Relaxed crystal structures

HfIr3 (Pm-3m), relaxed in r2SCAN:
{"group": "Pm-3m", "cell": {"a": 3.942}, "sites": [["Hf", "1a", 0, 0, 0], ["Ir", "3c", 0, 0.5, 0.5]]}

HfIr (Pm-3m), relaxed in r2SCAN:
{"group": "Pm-3m", "cell": {"a": 3.268}, "sites": [["Hf", "1a", 0, 0, 0], ["Ir", "1b", 0.5, 0.5, 0.5]]}

LuIr (Pm-3m), relaxed in r2SCAN:
{"group": "Pm-3m", "cell": {"a": 3.335}, "sites": [["Lu", "1a", 0, 0, 0], ["Ir", "1b", 0.5, 0.5, 0.5]]}

YIr (Pm-3m), relaxed in r2SCAN:
{"group": "Pm-3m", "cell": {"a": 3.417}, "sites": [["Y", "1a", 0, 0, 0], ["Ir", "1b", 0.5, 0.5, 0.5]]}

YIr (Pm-3m), no spin, relaxed in r2SCAN:
{"group": "Pm-3m", "cell": {"a": 3.416}, "sites": [["Y", "1a", 0, 0, 0], ["Ir", "1b", 0.5, 0.5, 0.5]]}

GdIr (Pm-3m), relaxed in r2SCAN:
{"group": "Pm-3m", "cell": {"a": 3.451}, "sites": [["Gd", "1a", 0, 0, 0], ["Ir", "1b", 0.5, 0.5, 0.5]]}

MgIr (Pm-3m), relaxed in r2SCAN:
{"group": "Pm-3m", "cell": {"a": 3.09}, "sites": [["Mg", "1a", 0, 0, 0], ["Ir", "1b", 0.5, 0.5, 0.5]]}

CaIr (Pm-3m), relaxed in r2SCAN:
{"group": "Pm-3m", "cell": {"a": 3.385}, "sites": [["Ca", "1a", 0, 0, 0], ["Ir", "1b", 0.5, 0.5, 0.5]]}

MnIr3 (Pm-3m), relaxed in r2SCAN:
{"group": "Pm-3m", "cell": {"a": 3.819}, "sites": [["Mn", "1a", 0, 0, 0], ["Ir", "3c", 0, 0.5, 0.5]]}

IrZn (Pm-3m), relaxed in r2SCAN:
{"group": "Pm-3m", "cell": {"a": 3.002}, "sites": [["Zn", "1a", 0, 0, 0], ["Ir", "1b", 0.5, 0.5, 0.5]]}
